Relaxed structures from a DFT study of interstitial H in amorphous In-Ga-Zn oxide (In:Ga:Zn = 10:1:1)

They can include metastable forms and reference structures, such as a clean host or a free molecule. Learned potentials proposed many of the starting structures, and made any amorphous part.

A periodic cell (Ga6HIn60O105Zn6, charge +1), relaxed in r2SCAN:
178
Lattice="13.3438 0 0 0 13.3438 0 0 0 13.3438" pbc="T T T"
In 8.312 7.016 0.136
O 6.073 0.922 0.174
O 3.362 1.597 0.175
In 11.952 1.483 0.328
O 0.44 2.563 0.343
O 4.161 5.938 0.282
O 6.429 9.271 0.303
O 6.906 5.509 0.514
O 9.262 8.986 0.495
Ga 11.132 9.291 0.46
In 3.376 3.861 0.55
O 4.042 11.855 0.707
O 8.105 12.183 0.7
O 1.167 10.667 0.791
O 11.455 11.102 0.858
O 12.849 5.12 1.082
In 6.627 3.003 1.167
O 10.771 2.906 1.32
Ga 1.718 8.941 1.257
In 5.167 10.313 1.584
In 11.151 6.067 1.741
O 3.491 9.076 1.712
In 9.978 12.476 1.742
In 4.695 0.261 1.753
O 11.667 8.138 1.758
Zn 0.25 3.563 1.946
In 5.3 5.877 2.005
O 4.983 3.801 2.115
In 13.211 11.711 2.072
O 11.969 0.152 2.157
O 9.054 6.856 2.214
O 2.142 4.194 2.284
In 9.289 8.828 2.824
O 6.234 1.359 2.85
O 1.292 8.146 2.905
O 5.791 11.928 2.905
O 9.113 0.54 3.02
O 3.175 0.992 3.001
In 9.71 2.556 3.038
O 7.865 3.594 3.039
O 9.38 10.88 2.993
In 1.648 6.001 3.338
O 3.759 6.474 3.341
O 10.477 4.769 3.351
O 6.61 6.266 3.551
O 5.424 9.13 3.621
O 12.511 10.402 3.565
O 0.206 2.735 3.68
In 8.544 5.49 3.824
O 12.943 6.125 3.783
In 12.687 8.296 3.792
In 3.264 8.719 3.788
O 0.714 12.689 3.78
In 2.505 2.848 3.926
In 7.38 13.144 3.858
In 12.462 0.826 4.178
In 6.275 2.845 4.359
O 10.677 8.338 4.378
In 12.186 4.221 4.473
Ga 6.448 7.847 4.458
Zn 10.604 10.849 4.451
In 2.708 12.977 4.479
O 8.04 8.698 4.64
O 3.126 10.702 4.554
O 10.977 2.358 4.711
In 5.341 10.947 4.767
O 4.382 3.547 4.854
O 1.95 4.809 5.177
O 11.532 12.399 5.211
In 3.974 5.728 5.376
O 2.781 7.522 5.411
In 0.043 11.241 5.394
O 7.132 1.172 5.549
O 7.139 11.794 5.59
O 4.466 12.72 5.646
O 2.514 1.635 5.672
O 0.186 9.088 5.741
O 8.858 6.267 5.778
Ga 9.464 8.189 5.8
O 7.383 3.871 5.921
O 5.69 7.093 5.963
O 12.958 1.186 6.219
O 9.813 10.242 6.181
O 1.649 12.297 6.299
O 12.283 4.473 6.519
O 5.003 10.091 6.68
Zn 0.81 5.153 6.766
In 3.854 2.839 6.857
In 8.282 2.211 7.022
In 11.371 2.153 6.995
In 6.937 5.607 6.957
In 1.807 8.23 7.006
In 3.306 11.256 7.01
In 5.939 13.279 7.013
O 9.829 0.668 7.206
In 1.291 0.827 7.238
O 4.605 4.819 7.197
In 7.983 10.646 7.213
In 10.701 12.121 7.202
In 10.443 5.541 7.338
O 10.494 7.678 7.261
In 12.186 8.78 7.391
O 12.477 10.988 7.431
O 0.201 7.043 7.588
O 5.507 1.893 7.674
O 9.945 3.476 7.691
In 5.41 8.417 7.77
O 7.551 8.752 7.908
O 1.99 10.016 8.197
O 3.429 7.691 8.265
O 2.589 2.009 8.41
O 4.242 12.552 8.398
O 1.871 5.024 8.47
O 8.525 5.599 8.488
O 6.974 12.081 8.488
O 6.075 6.611 8.677
O 9.592 11.055 8.747
O 12.2 1.841 9.025
In 4.01 5.816 9.021
O 1.157 12.966 9.038
O 7.822 2.453 9.072
O 11.52 5.519 9.156
In 0.3 11.001 9.264
In 0.229 6.078 9.507
In 7.89 7.376 9.539
O 12.451 9.122 9.482
In 5.74 2.758 9.583
Ga 8.363 4.138 9.647
O 4.954 9.492 9.652
In 3.086 0.313 9.823
In 11.505 3.539 9.947
In 5.406 11.555 9.911
In 2.089 3.435 10
O 4.075 3.969 9.998
In 2.898 9.048 9.976
Zn 8.428 11.941 10.054
H 8.07 1.084 10.229
In 10.544 9.721 10.193
O 12.081 12.109 10.249
In 13.158 0.616 10.401
O 0.181 4.095 10.418
O 6.763 4.385 10.503
O 1.645 7.388 10.489
O 9.671 7.864 10.452
O 4.908 1.159 10.632
O 8.058 0.315 10.84
O 9.718 4.38 10.834
O 1.716 1.54 10.969
Zn 10.721 6.324 10.967
O 4.447 6.73 10.986
O 1.317 10.23 11.017
O 3.647 12.024 11.034
O 6.854 10.679 11.165
O 12.596 6.461 11.498
O 9.594 11.073 11.541
O 7.151 7.305 11.624
In 0.113 8.458 11.574
In 5.61 8.783 11.652
O 11.641 2.994 12.036
In 5.761 5.397 12.015
O 3.591 9.115 12.098
O 11.758 9.509 12.106
In 11.469 11.95 12.223
O 2.107 4.667 12.325
In 2.771 6.767 12.299
Ga 4.829 1.643 12.368
O 13.178 0.072 12.513
In 13.324 4.516 12.501
In 2.726 11.021 12.601
O 5.198 3.432 12.719
In 8.147 0.566 12.896
Zn 1.574 1.248 12.899
In 9.871 3.782 12.914
In 8.033 10.488 12.898
O 10.319 0.206 13.135
O 10.078 5.87 13.153
O 8.232 2.609 13.28
O 1.232 7.815 13.277

A periodic cell (Ga6HIn60O105Zn6, charge +1), relaxed in HSE06:
178
Lattice="13.3438 0 0 0 13.3438 0 0 0 13.3438" pbc="T T T"
In 8.324 7.035 0.116
O 6.058 0.939 0.19
O 3.348 1.637 0.175
In 11.936 1.494 0.331
O 4.167 5.955 0.301
O 6.417 9.33 0.293
O 0.411 2.561 0.356
Ga 11.126 9.304 0.449
O 6.901 5.58 0.497
O 9.255 8.992 0.474
In 3.39 3.888 0.568
O 4.051 11.858 0.711
O 8.119 12.199 0.68
O 1.195 10.685 0.808
O 11.467 11.114 0.833
O 12.827 5.115 1.088
In 6.617 2.965 1.198
O 10.722 2.88 1.316
Ga 1.736 8.954 1.266
In 5.162 10.326 1.6
In 11.144 6.075 1.718
O 3.509 9.075 1.717
In 9.978 12.481 1.742
In 4.698 0.253 1.762
O 11.647 8.144 1.751
Zn 0.277 3.575 1.949
In 5.311 5.887 2.007
O 5.006 3.823 2.111
In 13.211 11.71 2.078
O 11.967 0.143 2.162
O 9.072 6.864 2.198
O 2.161 4.188 2.311
In 9.32 8.818 2.812
O 6.226 1.369 2.873
O 1.313 8.137 2.902
O 5.794 11.937 2.92
O 9.089 0.523 3.028
O 3.191 0.97 3.013
In 9.708 2.534 3.047
O 9.433 10.856 2.96
O 7.878 3.585 3.075
O 10.491 4.782 3.333
In 1.67 5.995 3.359
O 3.774 6.468 3.36
O 6.637 6.281 3.524
O 5.436 9.135 3.637
O 12.554 10.388 3.56
O 0.209 2.747 3.688
In 8.561 5.499 3.793
O 12.976 6.128 3.797
In 12.71 8.287 3.787
In 3.28 8.72 3.786
O 0.707 12.695 3.784
In 2.514 2.831 3.93
In 7.362 13.153 3.882
In 12.474 0.825 4.182
In 6.283 2.846 4.387
O 10.706 8.377 4.372
In 12.179 4.224 4.461
Ga 6.463 7.845 4.452
O 3.148 10.73 4.452
Zn 10.616 10.823 4.452
In 2.712 12.938 4.46
O 8.07 8.668 4.615
O 10.99 2.346 4.689
In 5.322 10.947 4.777
O 4.385 3.53 4.854
O 1.968 4.825 5.188
O 11.546 12.378 5.216
In 3.974 5.731 5.388
O 2.819 7.553 5.425
In 0.038 11.225 5.393
O 7.125 1.165 5.575
O 7.113 11.781 5.599
O 2.517 1.624 5.662
O 0.191 9.08 5.75
O 4.444 12.699 5.685
O 8.869 6.248 5.757
Ga 9.488 8.172 5.775
O 7.34 3.851 5.969
O 5.716 7.077 5.954
O 12.957 1.193 6.23
O 9.789 10.247 6.184
O 1.655 12.263 6.281
O 12.273 4.505 6.489
O 4.918 10.044 6.655
In 3.849 2.833 6.846
Zn 0.796 5.16 6.757
In 6.966 5.618 6.944
In 11.363 2.126 7.009
In 8.286 2.207 7.032
In 1.822 8.226 7.011
In 3.3 11.264 7.049
In 5.924 13.276 7.024
O 9.836 0.647 7.203
In 1.301 0.793 7.206
O 4.558 4.813 7.195
O 10.524 7.655 7.219
In 7.983 10.649 7.224
In 10.699 12.096 7.193
In 10.454 5.523 7.337
In 12.203 8.764 7.4
O 12.473 10.974 7.432
O 9.939 3.465 7.62
O 0.222 7.061 7.617
O 5.467 1.871 7.692
In 5.393 8.407 7.766
O 7.514 8.775 7.924
O 1.995 10 8.205
O 3.428 7.671 8.283
O 2.572 1.98 8.379
O 4.235 12.541 8.425
O 1.837 5.012 8.466
O 8.53 5.601 8.489
O 6.949 12.07 8.481
O 6.08 6.604 8.653
O 9.588 11.057 8.751
In 4.023 5.803 9.027
O 1.157 12.951 9.02
O 12.167 1.848 9.056
O 7.801 2.469 9.064
O 11.535 5.486 9.151
In 0.301 10.985 9.265
In 0.238 6.071 9.519
In 7.881 7.388 9.524
O 12.44 9.131 9.477
In 5.719 2.76 9.579
Ga 8.337 4.149 9.656
O 4.946 9.483 9.657
In 3.084 0.309 9.829
In 2.062 3.405 9.921
In 5.392 11.537 9.917
In 11.521 3.542 9.991
O 4.036 3.949 9.968
In 2.898 9.025 9.985
Zn 8.414 11.936 10.059
H 8.072 1.089 10.239
In 10.549 9.725 10.201
O 12.097 12.09 10.259
In 13.156 0.595 10.375
O 0.2 4.093 10.449
O 9.675 7.866 10.402
O 6.731 4.389 10.497
O 1.646 7.381 10.506
O 4.885 1.188 10.65
O 8.078 0.325 10.849
O 9.706 4.357 10.827
O 1.704 1.534 10.936
Zn 10.725 6.331 10.936
O 4.44 6.701 10.996
O 1.33 10.218 11.009
O 3.652 12.037 11.049
O 6.857 10.703 11.159
O 12.598 6.463 11.485
O 9.603 11.068 11.544
O 7.156 7.35 11.601
In 0.122 8.456 11.58
In 5.619 8.803 11.66
In 5.765 5.406 12.03
O 11.632 3.042 12.067
O 3.61 9.124 12.088
O 11.761 9.482 12.101
In 11.454 11.98 12.219
In 2.771 6.756 12.313
Ga 4.817 1.673 12.383
O 2.088 4.701 12.411
O 13.134 0.111 12.478
In 13.325 4.53 12.518
In 2.747 11.013 12.602
O 5.201 3.453 12.736
In 8.144 0.582 12.898
Zn 1.563 1.306 12.869
In 9.85 3.786 12.92
In 8.031 10.506 12.895
O 10.311 0.217 13.143
O 10.061 5.863 13.147
O 8.209 2.618 13.293
O 1.256 7.846 13.27

A periodic cell (Ga6In60O105Zn6), relaxed in r2SCAN:
177
Lattice="13.3438 0 0 0 13.3438 0 0 0 13.3438" pbc="T T T"
O 6.011 0.927 0.22
O 3.308 1.635 0.201
In 8.291 7.015 0.153
In 11.902 1.498 0.303
O 0.393 2.581 0.345
O 4.196 5.941 0.294
O 6.468 9.175 0.359
O 6.938 5.449 0.542
O 9.292 8.978 0.48
Ga 11.154 9.296 0.458
In 3.386 3.877 0.578
O 4.097 11.809 0.745
O 8.086 12.123 0.688
O 1.201 10.678 0.8
O 11.47 11.113 0.853
In 6.649 2.969 1.149
O 12.842 5.125 1.102
O 10.703 2.912 1.285
Ga 1.75 8.947 1.257
In 5.211 10.257 1.615
In 11.118 6.055 1.705
O 11.685 8.121 1.74
O 3.535 8.993 1.667
In 9.949 12.481 1.693
In 4.734 0.208 1.8
Zn 0.276 3.577 1.955
In 5.343 5.854 2.017
O 11.966 0.169 2.127
O 5.02 3.778 2.141
In 13.226 11.73 2.061
O 9.053 6.851 2.221
O 2.158 4.201 2.313
In 9.284 8.832 2.804
O 6.274 1.331 2.875
O 1.318 8.146 2.898
O 5.844 11.914 2.918
O 9.149 0.514 3.046
O 3.223 0.978 3.028
In 9.724 2.536 3.039
O 7.89 3.578 3.013
O 9.404 10.88 2.976
O 10.499 4.774 3.351
In 1.694 6.015 3.398
O 3.807 6.455 3.35
O 12.553 10.399 3.544
O 6.634 6.253 3.58
O 5.451 9.114 3.625
O 0.228 2.736 3.688
In 8.557 5.462 3.846
O 12.996 6.133 3.842
In 12.713 8.292 3.768
In 3.295 8.727 3.765
O 0.718 12.712 3.781
In 2.537 2.834 3.936
In 7.414 13.112 3.877
In 12.475 0.828 4.165
O 3.182 10.796 4.197
In 6.289 2.841 4.341
O 10.703 8.368 4.349
Zn 10.645 10.828 4.415
In 12.211 4.236 4.469
Ga 6.474 7.846 4.475
In 2.741 12.926 4.468
O 8.068 8.698 4.638
O 11.005 2.365 4.704
In 5.298 10.952 4.769
O 4.406 3.539 4.871
O 2 4.789 5.211
O 11.556 12.39 5.169
In 4.019 5.735 5.385
O 2.747 7.499 5.357
In 0.077 11.244 5.377
O 7.164 1.17 5.561
O 7.124 11.749 5.573
O 2.537 1.621 5.673
O 0.224 9.101 5.726
O 8.909 6.284 5.776
Ga 9.506 8.194 5.779
O 4.452 12.679 5.752
O 7.423 3.919 5.857
O 5.711 7.11 5.984
O 12.963 1.121 6.234
O 9.866 10.251 6.168
O 1.716 12.244 6.296
O 12.327 4.464 6.519
O 4.705 9.925 6.527
Zn 0.842 5.17 6.772
In 3.861 2.849 6.871
In 8.328 2.25 6.982
In 11.426 2.193 6.989
In 6.945 5.627 6.967
In 1.868 8.262 6.99
In 5.983 13.293 7.042
O 9.88 0.702 7.191
In 1.328 0.802 7.219
O 4.654 4.829 7.204
O 10.542 7.702 7.243
In 8.058 10.66 7.192
In 3.362 11.332 7.227
In 10.762 12.164 7.158
In 10.465 5.57 7.334
In 12.238 8.797 7.384
O 12.516 11.012 7.416
O 0.253 7.071 7.59
O 5.498 1.893 7.678
O 9.984 3.513 7.651
In 5.416 8.499 7.814
O 7.561 8.78 7.887
O 1.972 10.023 8.222
O 3.444 7.695 8.277
O 2.586 2.009 8.408
O 7.026 12.042 8.411
O 1.893 5.032 8.476
O 8.535 5.652 8.479
O 4.367 12.583 8.534
O 6.083 6.665 8.693
O 9.668 11.133 8.731
O 12.221 1.87 9.022
O 7.815 2.554 8.971
In 4.041 5.832 9.026
O 1.206 12.956 9.036
O 11.552 5.544 9.146
In 0.305 11.01 9.275
In 0.259 6.099 9.512
O 12.459 9.144 9.48
In 5.782 2.743 9.592
Ga 8.36 4.181 9.624
In 7.886 7.425 9.558
O 4.902 9.646 9.603
In 3.109 0.304 9.87
In 11.526 3.569 9.943
In 2.114 3.439 9.992
O 4.098 3.988 9.987
In 2.918 9.083 9.985
Zn 8.571 12.111 9.969
In 5.654 11.703 10.142
In 10.553 9.74 10.189
O 12.104 12.143 10.239
In 13.18 0.635 10.386
O 0.206 4.114 10.432
O 9.686 7.884 10.442
O 6.778 4.377 10.523
O 1.663 7.41 10.502
O 4.828 1.259 10.663
O 9.726 4.412 10.802
O 1.708 1.552 10.972
Zn 10.722 6.337 10.975
O 4.47 6.743 11.006
O 1.34 10.266 11.033
O 7.325 13.079 10.969
O 6.909 10.26 11.129
O 3.751 12.087 11.143
O 12.598 6.477 11.502
O 9.631 11.101 11.514
O 7.168 7.206 11.642
In 0.137 8.476 11.582
In 5.594 8.693 11.662
O 11.618 3.015 12.023
In 5.781 5.377 12.032
O 3.588 9.096 12.108
O 11.782 9.524 12.104
In 11.484 11.962 12.218
In 2.787 6.785 12.325
Ga 4.778 1.653 12.408
O 2.106 4.698 12.368
O 13.159 0.099 12.508
In 13.319 4.535 12.513
In 2.777 11.024 12.625
O 5.191 3.435 12.746
In 8.006 0.448 12.768
In 8.04 10.447 12.846
Zn 1.54 1.276 12.906
In 9.799 3.752 12.866
O 10.266 0.206 13.073
O 10.049 5.843 13.141
O 8.187 2.512 13.169
O 1.23 7.822 13.286

A periodic cell (Ga6In60O105Zn6), relaxed in HSE06:
177
Lattice="13.3438 0 0 0 13.3438 0 0 0 13.3438" pbc="T T T"
In 8.306 7.022 0.136
O 5.99 0.945 0.234
O 3.286 1.688 0.186
In 11.889 1.503 0.305
O 4.205 5.961 0.309
O 0.364 2.583 0.351
O 6.456 9.221 0.358
Ga 11.146 9.306 0.447
O 6.937 5.5 0.532
O 9.284 8.977 0.458
In 3.396 3.904 0.587
O 8.098 12.134 0.674
O 1.225 10.697 0.816
O 11.482 11.121 0.828
O 4.107 11.813 0.751
O 12.826 5.124 1.103
In 6.641 2.95 1.165
O 10.666 2.885 1.282
Ga 1.761 8.961 1.269
In 5.208 10.268 1.63
In 11.116 6.06 1.687
O 11.661 8.128 1.738
O 3.541 9.011 1.69
In 9.948 12.482 1.691
In 4.746 0.197 1.815
Zn 0.301 3.587 1.952
In 5.348 5.861 2.021
O 11.969 0.157 2.133
O 5.04 3.796 2.133
In 13.223 11.726 2.069
O 9.071 6.858 2.206
O 2.177 4.197 2.333
In 9.32 8.82 2.794
O 6.271 1.341 2.897
O 1.333 8.138 2.9
O 9.461 10.853 2.942
O 5.847 11.92 2.934
O 9.129 0.496 3.049
O 3.237 0.957 3.033
In 9.72 2.513 3.041
O 7.904 3.571 3.041
O 10.512 4.786 3.334
In 1.71 6.007 3.411
O 3.816 6.451 3.369
O 12.591 10.387 3.544
O 6.659 6.267 3.552
O 5.458 9.12 3.645
O 0.23 2.747 3.689
In 8.574 5.473 3.814
O 13.021 6.133 3.846
In 12.732 8.283 3.768
In 3.305 8.727 3.774
O 0.72 12.71 3.786
In 2.546 2.821 3.933
In 7.399 13.128 3.904
In 12.49 0.828 4.168
O 3.204 10.793 4.2
O 10.729 8.399 4.35
In 6.296 2.847 4.361
Zn 10.657 10.81 4.42
In 12.203 4.234 4.455
Ga 6.487 7.841 4.468
In 2.745 12.906 4.462
O 8.095 8.671 4.614
O 11.016 2.352 4.677
In 5.301 10.95 4.784
O 4.408 3.525 4.867
O 2.013 4.804 5.216
O 11.574 12.376 5.179
In 4.013 5.739 5.397
O 2.777 7.524 5.378
In 0.076 11.23 5.382
O 7.154 1.168 5.588
O 7.119 11.747 5.577
O 2.542 1.613 5.659
O 0.224 9.094 5.738
O 8.917 6.265 5.754
Ga 9.524 8.174 5.758
O 4.447 12.667 5.767
O 7.383 3.902 5.895
O 5.73 7.095 5.973
O 12.972 1.152 6.236
O 9.839 10.259 6.174
O 1.721 12.224 6.286
O 12.311 4.494 6.489
O 4.718 9.931 6.548
Zn 0.823 5.173 6.76
In 3.862 2.842 6.855
In 8.325 2.247 6.99
In 11.412 2.163 6.997
In 6.962 5.631 6.955
In 1.872 8.254 7.001
In 5.965 13.289 7.055
O 9.883 0.679 7.188
In 1.336 0.777 7.19
O 4.615 4.824 7.2
O 10.566 7.678 7.206
In 8.045 10.66 7.207
In 3.361 11.321 7.229
In 10.751 12.134 7.151
In 10.472 5.55 7.33
In 12.246 8.784 7.392
O 12.511 10.999 7.417
O 9.974 3.499 7.579
O 0.263 7.085 7.617
O 5.462 1.873 7.697
In 5.405 8.489 7.819
O 7.534 8.795 7.909
O 1.983 10.01 8.223
O 3.445 7.679 8.289
O 2.574 1.988 8.372
O 7.008 12.041 8.411
O 1.856 5.024 8.469
O 8.536 5.649 8.476
O 4.351 12.563 8.546
O 6.088 6.654 8.673
O 9.66 11.127 8.737
O 12.186 1.874 9.047
O 7.788 2.576 8.958
In 4.055 5.825 9.031
O 1.203 12.947 9.018
O 11.563 5.509 9.14
In 0.309 10.996 9.272
In 0.267 6.092 9.522
In 7.882 7.426 9.545
O 12.449 9.153 9.473
In 5.759 2.747 9.589
Ga 8.335 4.19 9.633
O 4.899 9.626 9.616
In 3.108 0.296 9.868
In 2.088 3.411 9.911
In 11.542 3.569 9.984
O 4.059 3.975 9.957
In 2.92 9.069 9.992
Zn 8.563 12.107 9.979
In 5.643 11.694 10.142
In 10.557 9.741 10.197
O 12.12 12.123 10.248
In 13.176 0.614 10.36
O 9.688 7.884 10.397
O 0.225 4.112 10.459
O 6.747 4.384 10.517
O 1.665 7.407 10.514
O 4.804 1.283 10.675
O 9.715 4.389 10.795
O 1.697 1.545 10.93
Zn 10.728 6.34 10.938
O 4.47 6.728 11.018
O 1.353 10.255 11.022
O 7.325 13.087 10.979
O 6.892 10.288 11.146
O 3.753 12.095 11.152
O 12.601 6.48 11.486
O 9.638 11.092 11.518
O 7.172 7.238 11.627
In 0.147 8.475 11.585
In 5.6 8.708 11.671
O 11.609 3.054 12.049
In 5.789 5.391 12.046
O 3.603 9.103 12.108
O 11.785 9.496 12.099
In 11.47 11.988 12.213
In 2.791 6.783 12.337
Ga 4.763 1.684 12.418
O 2.087 4.742 12.449
O 13.12 0.135 12.472
In 13.322 4.551 12.527
In 2.8 11.017 12.627
In 7.99 0.457 12.77
O 5.196 3.458 12.756
In 8.034 10.458 12.849
Zn 1.525 1.334 12.867
In 9.785 3.75 12.871
O 10.259 0.212 13.08
O 10.036 5.83 13.142
O 8.171 2.515 13.184
O 1.252 7.854 13.281

A periodic cell (Ga6HIn60O105Zn6, charge -1), relaxed in r2SCAN:
178
Lattice="13.3438 0 0 0 13.3438 0 0 0 13.3438" pbc="T T T"
O 6.03 0.934 0.216
O 3.372 1.725 0.235
In 8.29 7.033 0.16
In 11.872 1.492 0.28
O 0.438 2.464 0.309
O 4.186 5.931 0.302
O 6.496 9.097 0.386
Ga 11.166 9.29 0.446
O 6.944 5.471 0.549
O 9.303 8.974 0.486
In 3.404 3.871 0.574
O 4.209 11.773 0.742
O 8.046 12.09 0.703
O 11.448 11.111 0.818
O 1.155 10.558 0.853
In 6.665 2.975 1.145
O 12.855 5.047 1.101
O 10.694 2.899 1.282
Ga 1.782 8.877 1.25
In 5.238 10.213 1.625
In 11.152 6.033 1.704
O 11.704 8.105 1.722
O 3.562 8.941 1.688
In 9.929 12.461 1.687
In 4.756 0.187 1.792
Zn 0.312 3.472 1.911
In 5.345 5.862 2.018
In 13.22 11.7 2.037
O 11.964 0.144 2.114
O 5.055 3.785 2.164
O 9.075 6.839 2.222
O 2.164 4.167 2.307
In 9.303 8.817 2.804
O 6.284 1.32 2.87
O 1.333 8.093 2.905
O 5.867 11.893 2.945
O 3.241 0.952 3.031
In 9.727 2.513 3.038
O 7.902 3.566 3.015
O 9.405 10.863 2.98
O 9.155 0.492 3.062
O 10.508 4.749 3.344
In 1.686 5.973 3.373
O 3.802 6.426 3.36
O 12.531 10.383 3.543
O 6.646 6.246 3.577
O 5.458 9.094 3.638
O 0.24 2.701 3.678
In 8.571 5.454 3.833
O 12.981 6.107 3.802
In 12.723 8.277 3.752
In 3.297 8.7 3.777
O 0.718 12.682 3.771
In 2.545 2.806 3.934
In 7.412 13.1 3.885
In 12.48 0.799 4.155
O 3.182 10.769 4.205
In 6.278 2.84 4.323
O 10.714 8.321 4.34
Zn 10.643 10.831 4.419
In 12.227 4.208 4.45
Ga 6.485 7.829 4.484
In 2.741 12.897 4.457
O 8.078 8.688 4.636
O 11.018 2.342 4.693
In 5.303 10.934 4.776
O 4.396 3.521 4.879
O 1.985 4.777 5.202
O 11.557 12.383 5.178
In 4.009 5.716 5.39
O 2.776 7.493 5.387
In 0.079 11.221 5.366
O 7.151 1.159 5.559
O 7.13 11.736 5.588
O 2.543 1.606 5.678
O 0.241 9.075 5.711
O 4.454 12.666 5.738
O 8.906 6.267 5.766
Ga 9.515 8.177 5.77
O 7.401 3.903 5.858
O 5.714 7.093 5.986
O 12.97 1.114 6.231
O 9.872 10.222 6.16
O 1.715 12.229 6.286
O 12.328 4.448 6.502
O 4.716 9.921 6.539
Zn 0.843 5.151 6.779
In 3.858 2.833 6.885
In 8.309 2.235 6.981
In 11.416 2.174 6.974
In 6.943 5.613 6.966
In 1.878 8.249 7.01
In 5.972 13.28 7.045
O 9.871 0.68 7.186
In 1.334 0.784 7.218
O 4.639 4.817 7.208
O 10.546 7.677 7.232
In 8.056 10.636 7.185
In 3.361 11.326 7.226
In 10.771 12.146 7.174
In 10.467 5.549 7.321
In 12.245 8.766 7.362
O 12.518 10.976 7.39
O 9.966 3.499 7.607
O 0.263 7.044 7.582
O 5.513 1.893 7.679
In 5.406 8.48 7.823
O 7.554 8.761 7.888
O 1.977 10.018 8.223
O 3.441 7.689 8.303
O 2.585 1.992 8.418
O 7.017 12.019 8.41
O 1.895 5.008 8.487
O 8.537 5.645 8.469
O 4.359 12.603 8.509
O 6.077 6.642 8.694
O 9.646 11.108 8.713
O 12.186 1.868 9.009
O 7.824 2.54 8.98
In 4.026 5.821 9.032
O 1.194 12.933 9.025
O 11.558 5.527 9.132
In 0.286 10.979 9.266
In 0.268 6.087 9.517
O 12.455 9.097 9.452
In 5.784 2.733 9.598
Ga 8.361 4.177 9.616
In 7.876 7.413 9.563
O 4.909 9.623 9.603
In 3.096 0.274 9.898
In 2.12 3.4 10.031
In 11.527 3.566 9.952
O 4.098 3.98 9.994
In 2.915 9.128 10.027
Zn 8.555 12.099 9.951
In 5.655 11.682 10.134
O 12.037 12.082 10.146
In 10.565 9.725 10.165
In 13.147 0.605 10.345
O 0.208 4.092 10.422
O 9.684 7.872 10.426
O 6.776 4.386 10.5
O 1.671 7.41 10.499
O 4.815 1.264 10.677
O 9.723 4.415 10.795
O 1.69 1.512 10.994
Zn 10.733 6.337 10.967
O 4.474 6.75 11.019
O 1.301 10.258 11.027
O 7.325 13.075 10.959
O 3.777 12.013 11.075
O 6.885 10.244 11.157
O 12.608 6.456 11.496
O 9.592 11.066 11.489
O 7.165 7.208 11.638
In 0.147 8.463 11.598
In 5.559 8.694 11.691
O 11.613 3.061 12.041
In 5.805 5.391 12.029
O 3.56 9.153 12.141
O 11.765 9.486 12.08
In 11.389 11.977 12.163
O 2.119 4.669 12.341
In 2.783 6.756 12.309
O 12.871 0.124 12.365
Ga 4.802 1.689 12.416
In 13.337 4.483 12.508
O 5.249 3.463 12.745
In 2.715 11.169 12.67
In 7.991 0.433 12.772
In 9.788 3.77 12.872
In 8.027 10.423 12.858
Zn 1.61 1.073 12.963
O 10.168 0.208 13.104
O 10.054 5.853 13.145
H 1.836 12.8 13.139
O 8.183 2.524 13.152
O 1.228 7.746 13.295
